Relaxed surfaces of MoReTa4N4 (P4/mmm)

Miller indices refer to the conventional cell with roughly a = 3.0 Å, c = 12.6 Å. A slab's termination, or an adsorbate's site, needn't be the most stable one. Unless it was free, the lattice is the bulk crystal's, which may come from another functional.

A (001) slab (1 Mo, 4 N, 1 Re and 4 Ta atoms), relaxed in r2SCAN with the first 4 atoms held:
10
Lattice="3.0414 0 0 0 3.0414 0 0 0 25.5821" pbc="T T F"
Ta 1.521 1.521 11.511
N 0 0 11.92
N 1.521 1.521 13.782
Ta 0 0 14.147
N 0 0 7.437
Ta 1.521 1.521 7.846
Mo 0 0 9.678
Re 1.521 1.521 15.967
Ta 0 0 17.75
N 1.521 1.521 18.177
